Relaxed point defects in GdDy3Ni4 (Pm)

Each is one defect in a periodic cell, named by the atoms that it adds and removes. Nearby atoms may have rearranged, and its site needn't be the most stable one. Unless it was free, the lattice is the bulk crystal's, which may come from another functional.

One interstitial H atom (Dy12Gd4HNi16, net moment 29.4 μB), relaxed in r2SCAN with the lattice free:
33
Lattice="5.3326 0 7.015 10.7263 0 -0.0037 -5.3632 8.4066 0.0019" pbc="T T T"
Gd 0.014 8.403 0.009
Dy 2.685 2.084 0.96
Dy 8.03 2.09 0.953
Dy -2.678 6.316 0.962
Dy 2.667 6.31 0.955
Ni 5.304 2.102 1.992
Ni 10.656 2.084 1.995
Ni -0.059 6.298 1.994
Ni 5.293 6.317 1.997
Ni 3.963 4.217 2.485
Ni 9.326 4.183 2.483
Ni 3.953 8.403 2.502
Ni -1.427 8.403 2.594
Dy 1.24 4.197 3.486
Dy 6.604 4.203 3.485
Dy 1.23 8.403 3.496
Dy 6.591 8.403 3.503
H -1.944 8.403 4.234
Dy 9.277 2.102 4.458
Dy 3.92 2.178 4.457
Dy 9.283 6.222 4.455
Dy 3.914 6.298 4.46
Ni 6.66 2.099 5.46
Ni 12.004 2.126 5.464
Ni 1.297 6.301 5.462
Ni 6.641 6.274 5.466
Ni 8.002 8.403 5.908
Ni 2.605 4.219 5.988
Ni 7.968 4.181 5.986
Ni 2.588 8.403 5.964
Gd 5.331 4.197 7.011
Gd 10.694 4.203 7.009
Gd 10.68 8.403 6.995
